Relaxed structures from a DFT study of the reaction Ge-H* + SiH3(NiPr2) → Ge-SiH3* + HNiPr2 (ligand exchange on a hydrogen-ended surface) on Ge(100)-(2×1), with one H on each dimer atom

They can include metastable forms and reference structures, such as a clean host or a free molecule. Learned potentials proposed many of the starting structures, and made any amorphous part.

A slab (C6Ge56H41NSi), relaxed in r2SCAN+rVV10 with the first 32 atoms held:
105
Lattice="11.3135 0 0 0 11.3135 0 0 0 30" pbc="T T F"
H 3.677 0.849 6.007
H 9.331 0.846 6
H 4.808 1.98 6.007
H 10.467 1.982 6
H 0.846 3.674 6
H 6.505 3.677 6.007
H 1.982 4.811 6
H 7.637 4.808 6.007
H 3.674 6.503 6
H 9.334 6.505 6.007
H 4.811 7.639 6
H 10.465 7.637 6.007
H 0.849 9.334 6.007
H 6.503 9.331 6
H 1.98 10.465 6.007
H 7.639 10.467 6
Ge 2.828 0 6.937
Ge 8.485 0 6.937
Ge 0 2.828 6.937
Ge 5.657 2.828 6.937
Ge 2.828 5.657 6.937
Ge 8.485 5.657 6.937
Ge 0 8.485 6.937
Ge 5.657 8.485 6.937
Ge 1.414 1.414 8.352
Ge 7.071 1.414 8.352
Ge 4.243 4.243 8.352
Ge 9.899 4.243 8.352
Ge 1.414 7.071 8.352
Ge 7.071 7.071 8.352
Ge 4.243 9.899 8.352
Ge 9.899 9.899 8.352
Ge 11.292 0.021 9.758
Ge 2.808 2.849 9.759
Ge 8.507 2.804 9.755
Ge 0.022 5.636 9.757
Ge 5.635 5.68 9.758
Ge 2.851 8.464 9.757
Ge 8.461 8.508 9.759
Ge 5.679 11.291 9.758
Ge 4.244 1.412 11.087
Ge 7.07 4.239 11.079
Ge 9.899 7.072 11.082
Ge 1.416 9.9 11.083
Ge 9.895 1.411 11.252
Ge 1.415 4.244 11.251
Ge 4.245 7.076 11.253
Ge 7.068 9.9 11.257
Ge 5.659 2.828 12.447
Ge 8.485 5.652 12.438
Ge 11.312 8.489 12.443
Ge 2.832 11.308 12.451
Ge 11.311 2.826 12.703
Ge 2.831 5.663 12.707
Ge 5.656 8.487 12.722
Ge 8.481 11.312 12.718
Ge 1.489 1.332 13.992
Ge 6.987 1.496 14.012
Ge 4.326 4.169 13.996
Ge 9.82 4.322 13.993
Ge 7.161 6.985 13.996
Ge 1.333 7.155 13.995
Ge 9.977 9.814 14.005
Ge 4.159 9.981 14.024
Ge 3.342 2.314 15.247
Ge 5.106 0.556 15.264
Ge 7.959 3.363 15.258
Ge 6.194 5.125 15.257
Ge 10.792 6.179 15.251
Ge 9.03 7.935 15.251
Ge 2.281 9.019 15.264
Ge 0.524 10.788 15.257
H 5.454 0.227 16.725
H 2.967 2.689 16.692
H 8.342 3.005 16.704
H 5.823 5.485 16.707
H 11.172 5.801 16.693
H 8.631 8.302 16.687
H 6.199 8.402 16.728
H 2.618 8.644 16.716
H 0.167 11.172 16.703
H 7.772 10.611 16.862
H 4.766 7.744 17.533
C 5.598 8.444 17.639
H 5.169 9.445 17.72
H 8.082 0.754 17.82
H 9.282 10.769 17.766
C 8.211 10.983 17.79
H 6.739 7.036 18.748
H 9.08 6.689 18.781
C 6.431 8.082 18.866
H 10.306 8.789 18.858
N 7.678 8.857 18.948
C 7.558 10.323 19.003
H 6.489 10.557 18.975
Si 9.13 8.046 19.384
H 4.703 7.553 20.069
C 5.593 8.181 20.141
H 7.966 0.665 20.345
H 5.259 9.208 20.309
C 8.117 10.898 20.303
H 9.193 10.716 20.378
H 9.353 7.872 20.85
H 6.171 7.865 21.011
H 7.635 10.444 21.17

A slab (C6Ge56H41NSi), relaxed in r2SCAN+rVV10 with the first 32 atoms held:
105
Lattice="11.3135 0 0 0 11.3135 0 0 0 30" pbc="T T F"
H 3.677 0.849 6.007
H 9.331 0.846 6
H 4.808 1.98 6.007
H 10.467 1.982 6
H 0.846 3.674 6
H 6.505 3.677 6.007
H 1.982 4.811 6
H 7.637 4.808 6.007
H 3.674 6.503 6
H 9.334 6.505 6.007
H 4.811 7.639 6
H 10.465 7.637 6.007
H 0.849 9.334 6.007
H 6.503 9.331 6
H 1.98 10.465 6.007
H 7.639 10.467 6
Ge 2.828 0 6.937
Ge 8.485 0 6.937
Ge 0 2.828 6.937
Ge 5.657 2.828 6.937
Ge 2.828 5.657 6.937
Ge 8.485 5.657 6.937
Ge 0 8.485 6.937
Ge 5.657 8.485 6.937
Ge 1.414 1.414 8.352
Ge 7.071 1.414 8.352
Ge 4.243 4.243 8.352
Ge 9.899 4.243 8.352
Ge 1.414 7.071 8.352
Ge 7.071 7.071 8.352
Ge 4.243 9.899 8.352
Ge 9.899 9.899 8.352
Ge 11.291 0.022 9.758
Ge 8.507 2.806 9.756
Ge 2.807 2.85 9.759
Ge 0.02 5.636 9.759
Ge 5.634 5.678 9.758
Ge 2.851 8.463 9.756
Ge 8.463 8.508 9.759
Ge 5.679 11.291 9.758
Ge 4.244 1.412 11.084
Ge 7.07 4.24 11.082
Ge 9.898 7.072 11.086
Ge 1.416 9.899 11.08
Ge 9.898 1.416 11.253
Ge 1.413 4.243 11.253
Ge 4.241 7.072 11.253
Ge 7.07 9.9 11.255
Ge 2.827 -0.001 12.444
Ge 5.661 2.823 12.446
Ge 8.478 5.658 12.444
Ge 0.006 8.486 12.443
Ge 8.487 0.002 12.714
Ge 11.311 2.83 12.713
Ge 2.827 5.658 12.712
Ge 5.654 8.485 12.714
Ge 1.493 1.331 14.001
Ge 6.993 1.495 14.013
Ge 4.325 4.159 13.993
Ge 9.815 4.33 13.999
Ge 7.147 6.99 14.004
Ge 1.333 7.154 14.007
Ge 9.984 9.817 13.994
Ge 4.157 9.981 14.003
Ge 9.014 7.957 15.245
Ge 5.117 0.534 15.256
Ge 3.356 2.301 15.255
Ge 7.953 3.37 15.262
Ge 6.18 5.123 15.259
Ge 10.776 6.194 15.261
Ge 2.298 9.016 15.269
Ge 0.531 10.781 15.262
H 5.468 0.166 16.708
H 2.992 2.672 16.704
H 8.34 3.017 16.708
H 5.78 5.469 16.703
H 11.15 5.813 16.704
H 8.646 8.373 16.673
H 2.685 8.642 16.711
H 0.157 11.168 16.704
H 8.639 10.779 17.085
H 6.106 8.017 17.559
H 7.907 0.904 17.812
C 8.363 11.25 18.031
H 10.512 9.149 18.182
H 6.512 10.217 18.171
H 7.831 6.498 18.366
H 9.278 0.125 18.598
H 10.176 7.478 18.646
Si 6.966 7.657 18.716
C 7.388 10.372 18.812
C 10.352 8.484 19.033
N 7.928 9.033 19.079
H 11.267 8.462 19.63
H 6.419 0.711 19.831
H 6.066 7.193 19.814
C 9.164 8.951 19.873
C 6.9 11.075 20.08
H 9.381 9.964 20.226
H 6.178 10.452 20.611
H 8.784 7.032 20.818
H 7.727 11.293 20.759
C 8.986 8.068 21.106
H 9.892 8.065 21.714
H 8.154 8.42 21.72

A slab (C6Ge56H41NSi), relaxed in r2SCAN+rVV10 with the first 32 atoms held:
105
Lattice="11.3135 0 0 0 11.3135 0 0 0 30" pbc="T T F"
H 3.677 0.849 6.007
H 9.331 0.846 6
H 4.808 1.98 6.007
H 10.467 1.982 6
H 0.846 3.674 6
H 6.505 3.677 6.007
H 1.982 4.811 6
H 7.637 4.808 6.007
H 3.674 6.503 6
H 9.334 6.505 6.007
H 4.811 7.639 6
H 10.465 7.637 6.007
H 0.849 9.334 6.007
H 6.503 9.331 6
H 1.98 10.465 6.007
H 7.639 10.467 6
Ge 2.828 0 6.937
Ge 8.485 0 6.937
Ge 0 2.828 6.937
Ge 5.657 2.828 6.937
Ge 2.828 5.657 6.937
Ge 8.485 5.657 6.937
Ge 0 8.485 6.937
Ge 5.657 8.485 6.937
Ge 1.414 1.414 8.352
Ge 7.071 1.414 8.352
Ge 4.243 4.243 8.352
Ge 9.899 4.243 8.352
Ge 1.414 7.071 8.352
Ge 7.071 7.071 8.352
Ge 4.243 9.899 8.352
Ge 9.899 9.899 8.352
Ge 11.292 0.022 9.758
Ge 8.507 2.806 9.756
Ge 2.807 2.85 9.758
Ge 0.021 5.636 9.758
Ge 5.634 5.679 9.758
Ge 2.851 8.463 9.756
Ge 8.463 8.507 9.758
Ge 5.679 11.291 9.758
Ge 4.244 1.413 11.084
Ge 7.072 4.241 11.08
Ge 9.899 7.072 11.086
Ge 1.417 9.899 11.082
Ge 9.898 1.415 11.252
Ge 1.414 4.244 11.253
Ge 4.242 7.074 11.253
Ge 7.07 9.899 11.255
Ge 5.659 2.828 12.443
Ge 8.484 5.654 12.443
Ge 0.003 8.488 12.444
Ge 2.831 11.311 12.446
Ge 8.486 -0.001 12.713
Ge 11.312 2.83 12.71
Ge 2.827 5.661 12.711
Ge 5.655 8.485 12.716
Ge 1.493 1.331 13.996
Ge 6.989 1.496 14.004
Ge 4.325 4.164 13.995
Ge 9.82 4.328 14.003
Ge 7.155 6.989 13.999
Ge 1.329 7.155 14.004
Ge 9.982 9.816 14
Ge 4.159 9.98 14.012
Ge 5.114 0.546 15.257
Ge 3.35 2.307 15.25
Ge 7.957 3.36 15.259
Ge 6.191 5.122 15.256
Ge 10.777 6.195 15.264
Ge 9.013 7.957 15.255
Ge 2.292 9.017 15.266
Ge 0.532 10.784 15.261
H 5.475 0.199 16.712
H 2.978 2.682 16.696
H 8.328 2.991 16.706
H 5.814 5.472 16.707
H 11.154 5.818 16.707
H 8.608 8.37 16.679
H 2.654 8.642 16.713
H 0.176 11.168 16.707
H 6.021 8.715 16.83
H 9.151 10.877 17.471
H 4.964 7.558 17.648
C 5.651 8.391 17.807
H 6.787 10.507 18.02
H 7.243 7.063 18.224
H 5.074 9.21 18.244
H 8.45 0.934 18.344
H 10.516 8.822 18.414
C 8.739 11.199 18.429
C 6.786 7.933 18.714
N 7.867 8.933 18.838
C 7.526 10.36 18.814
H 9.532 11.142 19.181
H 9.366 6.903 19.314
Si 9.427 8.385 19.33
H 5.551 6.614 19.908
H 6.708 0.623 20.058
C 6.243 7.447 20.059
C 6.917 10.865 20.123
H 5.981 10.357 20.351
H 5.709 8.237 20.588
H 7.054 7.098 20.702
H 9.825 8.829 20.698
H 7.606 10.699 20.955

A slab (C6Ge56H41NSi), relaxed in r2SCAN+rVV10 with the first 32 atoms held:
105
Lattice="11.3135 0 0 0 11.3135 0 0 0 30" pbc="T T F"
H 3.677 0.848 6.007
H 9.331 0.846 6
H 4.808 1.98 6.007
H 10.467 1.982 6
H 0.846 3.674 6
H 6.505 3.677 6.007
H 1.982 4.811 6
H 7.637 4.808 6.007
H 3.674 6.503 6
H 9.334 6.505 6.007
H 4.811 7.639 6
H 10.465 7.637 6.007
H 0.848 9.334 6.007
H 6.503 9.331 6
H 1.98 10.465 6.007
H 7.639 10.467 6
Ge 2.828 0 6.937
Ge 8.485 0 6.937
Ge 0 2.828 6.937
Ge 5.657 2.828 6.937
Ge 2.828 5.657 6.937
Ge 8.485 5.657 6.937
Ge 0 8.485 6.937
Ge 5.657 8.485 6.937
Ge 1.414 1.414 8.352
Ge 7.071 1.414 8.352
Ge 4.243 4.243 8.352
Ge 9.899 4.243 8.352
Ge 1.414 7.071 8.352
Ge 7.071 7.071 8.352
Ge 4.243 9.899 8.352
Ge 9.899 9.899 8.352
Ge 11.291 0.021 9.758
Ge 2.808 2.849 9.759
Ge 8.507 2.804 9.756
Ge 0.022 5.636 9.758
Ge 5.635 5.68 9.758
Ge 2.851 8.464 9.757
Ge 8.461 8.509 9.759
Ge 5.679 11.292 9.759
Ge 4.244 1.413 11.087
Ge 7.07 4.239 11.08
Ge 9.9 7.074 11.083
Ge 1.416 9.9 11.083
Ge 9.895 1.411 11.253
Ge 1.415 4.244 11.251
Ge 4.245 7.076 11.253
Ge 7.069 9.901 11.257
Ge 5.66 2.828 12.448
Ge 8.485 5.653 12.437
Ge 11.312 8.49 12.444
Ge 2.832 11.309 12.449
Ge 11.311 2.826 12.703
Ge 2.83 5.663 12.707
Ge 5.657 8.488 12.72
Ge 8.482 11.312 12.721
Ge 1.489 1.332 13.992
Ge 6.987 1.497 14.015
Ge 4.326 4.169 13.996
Ge 9.821 4.324 13.992
Ge 7.161 6.987 13.995
Ge 1.334 7.155 13.995
Ge 9.978 9.814 14.008
Ge 4.16 9.982 14.021
Ge 3.342 2.315 15.247
Ge 5.104 0.555 15.263
Ge 7.958 3.368 15.257
Ge 6.192 5.128 15.256
Ge 10.791 6.18 15.251
Ge 9.029 7.936 15.253
Ge 2.285 9.018 15.264
Ge 0.528 10.787 15.258
H 5.448 0.222 16.724
H 2.966 2.689 16.692
H 8.344 3.017 16.704
H 5.822 5.49 16.706
H 11.171 5.801 16.693
H 8.628 8.301 16.689
H 2.631 8.642 16.714
H 0.175 11.172 16.705
H 6.182 8.347 16.795
H 7.783 10.613 16.796
H 8.064 0.801 17.692
H 4.775 7.733 17.677
C 5.605 8.44 17.718
H 9.289 10.84 17.693
C 8.213 11.033 17.708
H 5.175 9.443 17.752
H 9.151 6.797 18.843
H 10.339 8.92 18.81
H 6.793 7.106 18.87
C 6.475 8.153 18.94
N 7.713 8.946 18.948
C 7.571 10.412 18.946
H 6.499 10.628 18.908
Si 9.187 8.178 19.388
H 7.948 0.813 20.222
H 4.784 7.673 20.216
C 5.67 8.311 20.231
C 8.121 11.048 20.221
H 9.201 10.891 20.3
H 5.331 9.342 20.355
H 9.441 8.069 20.856
H 6.273 8.044 21.1
H 7.651 10.619 21.107

A slab (Ge56H26Si), relaxed in r2SCAN+rVV10 with the first 32 atoms held:
83
Lattice="11.3135 0 0 0 11.3135 0 0 0 30" pbc="T T F"
H 3.677 0.849 6.007
H 9.331 0.846 6
H 4.808 1.98 6.007
H 10.467 1.982 6
H 0.846 3.674 6
H 6.505 3.677 6.007
H 1.982 4.811 6
H 7.637 4.808 6.007
H 3.674 6.503 6
H 9.334 6.505 6.007
H 4.811 7.639 6
H 10.465 7.637 6.007
H 0.849 9.334 6.007
H 6.503 9.331 6
H 1.98 10.465 6.007
H 7.639 10.467 6
Ge 2.828 0 6.937
Ge 8.485 0 6.937
Ge 0 2.828 6.937
Ge 5.657 2.828 6.937
Ge 2.828 5.657 6.937
Ge 8.485 5.657 6.937
Ge 0 8.485 6.937
Ge 5.657 8.485 6.937
Ge 1.414 1.414 8.352
Ge 7.071 1.414 8.352
Ge 4.243 4.243 8.352
Ge 9.899 4.243 8.352
Ge 1.414 7.071 8.352
Ge 7.071 7.071 8.352
Ge 4.243 9.899 8.352
Ge 9.899 9.899 8.352
Ge 11.292 0.022 9.758
Ge 8.507 2.805 9.758
Ge 2.806 2.85 9.759
Ge 0.022 5.635 9.758
Ge 5.635 5.678 9.758
Ge 2.851 8.463 9.758
Ge 8.462 8.508 9.758
Ge 5.678 11.292 9.758
Ge 4.242 1.414 11.085
Ge 7.07 4.241 11.083
Ge 9.899 7.071 11.084
Ge 1.416 9.9 11.083
Ge 9.899 1.413 11.255
Ge 1.413 4.243 11.254
Ge 4.243 7.071 11.255
Ge 7.07 9.9 11.254
Ge 2.828 0 12.447
Ge 5.657 2.828 12.446
Ge 8.485 5.655 12.443
Ge 0.001 8.485 12.444
Ge 8.484 0 12.716
Ge 0 2.828 12.714
Ge 2.828 5.657 12.713
Ge 5.656 8.486 12.715
Ge 1.496 1.331 14.004
Ge 6.988 1.498 14.007
Ge 4.325 4.16 14.002
Ge 9.813 4.324 14.002
Ge 7.159 6.99 14
Ge 1.332 7.156 14.002
Ge 9.979 9.811 14.001
Ge 4.158 9.982 14.007
Ge 5.124 0.532 15.264
Ge 3.359 2.298 15.263
Ge 7.952 3.363 15.265
Ge 6.186 5.129 15.261
Ge 10.779 6.19 15.253
Ge 9.01 7.959 15.286
Ge 2.294 9.017 15.265
Ge 0.527 10.782 15.263
H 5.503 0.154 16.706
H 2.981 2.677 16.705
H 8.33 2.993 16.709
H 5.804 5.505 16.703
H 11.155 5.815 16.699
H 2.667 8.638 16.708
H 0.151 11.163 16.706
Si 8.467 8.496 17.532
H 7.417 9.549 17.57
H 7.965 7.286 18.229
H 9.677 8.991 18.236

A slab (Ge56H26Si), relaxed in r2SCAN+rVV10 with the first 32 atoms held:
83
Lattice="11.3135 0 0 0 11.3135 0 0 0 30" pbc="T T F"
H 3.677 0.849 6.007
H 9.331 0.846 6
H 4.808 1.98 6.007
H 10.467 1.982 6
H 0.846 3.674 6
H 6.505 3.677 6.007
H 1.982 4.811 6
H 7.637 4.808 6.007
H 3.674 6.503 6
H 9.334 6.505 6.007
H 4.811 7.639 6
H 10.465 7.637 6.007
H 0.849 9.334 6.007
H 6.503 9.331 6
H 1.98 10.465 6.007
H 7.639 10.467 6
Ge 2.828 0 6.937
Ge 8.485 0 6.937
Ge 0 2.828 6.937
Ge 5.657 2.828 6.937
Ge 2.828 5.657 6.937
Ge 8.485 5.657 6.937
Ge 0 8.485 6.937
Ge 5.657 8.485 6.937
Ge 1.414 1.414 8.352
Ge 7.071 1.414 8.352
Ge 4.243 4.243 8.352
Ge 9.899 4.243 8.352
Ge 1.414 7.071 8.352
Ge 7.071 7.071 8.352
Ge 4.243 9.899 8.352
Ge 9.899 9.899 8.352
Ge 11.291 0.022 9.758
Ge 8.508 2.805 9.757
Ge 2.806 2.851 9.758
Ge 0.022 5.635 9.757
Ge 5.635 5.679 9.758
Ge 2.851 8.463 9.757
Ge 8.462 8.508 9.758
Ge 5.678 11.292 9.758
Ge 4.242 1.414 11.084
Ge 7.07 4.24 11.081
Ge 9.9 7.071 11.083
Ge 1.416 9.9 11.082
Ge 9.899 1.414 11.254
Ge 1.413 4.243 11.253
Ge 4.243 7.072 11.254
Ge 7.07 9.901 11.254
Ge 2.829 0 12.445
Ge 5.657 2.828 12.445
Ge 8.486 5.654 12.44
Ge 0.002 8.485 12.443
Ge 8.483 0.001 12.715
Ge -0.001 2.829 12.713
Ge 2.828 5.658 12.712
Ge 5.657 8.487 12.715
Ge 1.495 1.331 14.001
Ge 6.987 1.498 14.005
Ge 4.325 4.162 14.001
Ge 9.815 4.326 14.002
Ge 7.16 6.989 13.995
Ge 1.332 7.156 14.002
Ge 9.979 9.811 13.998
Ge 4.159 9.983 14.006
Ge 5.122 0.536 15.263
Ge 3.357 2.3 15.259
Ge 7.952 3.363 15.263
Ge 6.188 5.13 15.258
Ge 10.778 6.193 15.256
Ge 9.008 7.96 15.282
Ge 2.295 9.018 15.264
Ge 0.527 10.782 15.26
H 5.493 0.166 16.709
H 2.979 2.678 16.702
H 8.331 2.987 16.706
H 5.807 5.508 16.701
H 11.155 5.816 16.701
H 2.67 8.639 16.707
H 0.153 11.165 16.702
Si 8.406 8.532 17.504
H 7.259 9.477 17.482
H 9.552 9.176 18.194
H 8.012 7.313 18.255

A slab (Ge56H26Si), relaxed in r2SCAN+rVV10 with the first 32 atoms held:
83
Lattice="11.3135 0 0 0 11.3135 0 0 0 30" pbc="T T F"
H 3.677 0.848 6.007
H 9.331 0.846 6
H 4.808 1.98 6.007
H 10.467 1.982 6
H 0.846 3.674 6
H 6.505 3.677 6.007
H 1.982 4.811 6
H 7.637 4.808 6.007
H 3.674 6.503 6
H 9.334 6.505 6.007
H 4.811 7.639 6
H 10.465 7.637 6.007
H 0.848 9.334 6.007
H 6.503 9.331 6
H 1.98 10.465 6.007
H 7.639 10.467 6
Ge 2.828 0 6.937
Ge 8.485 0 6.937
Ge 0 2.828 6.937
Ge 5.657 2.828 6.937
Ge 2.828 5.657 6.937
Ge 8.485 5.657 6.937
Ge 0 8.485 6.937
Ge 5.657 8.485 6.937
Ge 1.414 1.414 8.352
Ge 7.071 1.414 8.352
Ge 4.243 4.243 8.352
Ge 9.899 4.243 8.352
Ge 1.414 7.071 8.352
Ge 7.071 7.071 8.352
Ge 4.243 9.899 8.352
Ge 9.899 9.899 8.352
Ge 11.292 0.021 9.759
Ge 8.507 2.805 9.757
Ge 2.806 2.852 9.76
Ge 0.021 5.635 9.758
Ge 5.635 5.679 9.758
Ge 2.851 8.462 9.757
Ge 8.464 8.507 9.76
Ge 5.678 11.292 9.758
Ge 4.243 1.415 11.087
Ge 7.072 4.24 11.085
Ge 9.898 7.071 11.085
Ge 1.415 9.898 11.085
Ge 9.899 1.415 11.254
Ge 1.412 4.244 11.255
Ge 4.245 7.073 11.255
Ge 7.07 9.9 11.255
Ge 2.829 0 12.449
Ge 8.488 5.653 12.447
Ge 0.001 8.484 12.447
Ge 5.658 2.829 12.45
Ge 8.483 0.001 12.717
Ge 11.311 2.829 12.716
Ge 2.828 5.658 12.714
Ge 5.657 8.487 12.717
Ge 1.495 1.333 14.004
Ge 6.988 1.497 14.011
Ge 4.324 4.162 14.006
Ge 9.813 4.323 14.01
Ge 7.16 6.992 14.001
Ge 1.332 7.156 14.007
Ge 9.981 9.81 14.001
Ge 4.161 9.983 14.011
Ge 5.121 0.535 15.272
Ge 3.356 2.3 15.266
Ge 7.95 3.362 15.273
Ge 6.187 5.131 15.265
Ge 10.777 6.193 15.264
Ge 9.009 7.962 15.286
Ge 2.295 9.02 15.27
Ge 0.527 10.784 15.262
H 5.487 0.167 16.72
H 2.981 2.676 16.71
H 8.322 2.991 16.719
H 5.807 5.507 16.707
H 11.151 5.818 16.709
H 2.664 8.647 16.716
H 0.151 11.163 16.704
Si 8.408 8.566 17.499
H 7.37 9.629 17.454
H 7.87 7.391 18.228
H 9.596 9.083 18.225

A slab (Ge56H26Si), relaxed in r2SCAN+rVV10 with the first 32 atoms held:
83
Lattice="11.3135 0 0 0 11.3135 0 0 0 30" pbc="T T F"
H 3.677 0.849 6.007
H 9.331 0.846 6
H 4.808 1.98 6.007
H 10.467 1.982 6
H 0.846 3.674 6
H 6.505 3.677 6.007
H 1.982 4.811 6
H 7.637 4.808 6.007
H 3.674 6.503 6
H 9.334 6.505 6.007
H 4.811 7.639 6
H 10.465 7.637 6.007
H 0.849 9.334 6.007
H 6.503 9.331 6
H 1.98 10.465 6.007
H 7.639 10.467 6
Ge 2.828 0 6.937
Ge 8.485 0 6.937
Ge 0 2.828 6.937
Ge 5.657 2.828 6.937
Ge 2.828 5.657 6.937
Ge 8.485 5.657 6.937
Ge 0 8.485 6.937
Ge 5.657 8.485 6.937
Ge 1.414 1.414 8.352
Ge 7.071 1.414 8.352
Ge 4.243 4.243 8.352
Ge 9.899 4.243 8.352
Ge 1.414 7.071 8.352
Ge 7.071 7.071 8.352
Ge 4.243 9.899 8.352
Ge 9.899 9.899 8.352
Ge 11.291 0.022 9.759
Ge 8.507 2.805 9.757
Ge 2.807 2.85 9.759
Ge 0.022 5.635 9.757
Ge 5.634 5.679 9.758
Ge 2.852 8.463 9.757
Ge 8.462 8.508 9.758
Ge 5.678 11.292 9.757
Ge 4.243 1.414 11.085
Ge 7.07 4.24 11.082
Ge 9.9 7.071 11.081
Ge 1.417 9.9 11.082
Ge 9.898 1.415 11.255
Ge 1.414 4.243 11.254
Ge 4.243 7.072 11.255
Ge 7.069 9.901 11.254
Ge 2.83 -0.001 12.447
Ge 5.657 2.827 12.447
Ge 8.487 5.654 12.44
Ge 0.002 8.485 12.44
Ge 8.483 0 12.715
Ge 0 2.83 12.714
Ge 2.828 5.658 12.714
Ge 5.656 8.487 12.716
Ge 1.495 1.331 14.001
Ge 6.987 1.496 14.008
Ge 4.326 4.162 14.002
Ge 9.813 4.326 14.003
Ge 7.161 6.989 13.994
Ge 1.331 7.158 14.001
Ge 9.979 9.81 13.994
Ge 4.159 9.983 14.008
Ge 5.121 0.535 15.264
Ge 3.357 2.3 15.259
Ge 7.952 3.361 15.264
Ge 6.189 5.131 15.259
Ge 10.778 6.193 15.258
Ge 9.008 7.961 15.282
Ge 2.293 9.019 15.264
Ge 0.524 10.782 15.259
H 5.492 0.167 16.71
H 2.979 2.677 16.702
H 8.332 2.98 16.705
H 5.809 5.512 16.701
H 11.161 5.813 16.699
H 2.668 8.64 16.707
H 0.149 11.163 16.702
H 7.231 9.607 17.323
Si 8.351 8.638 17.459
H 9.482 9.3 18.158
H 7.894 7.476 18.262
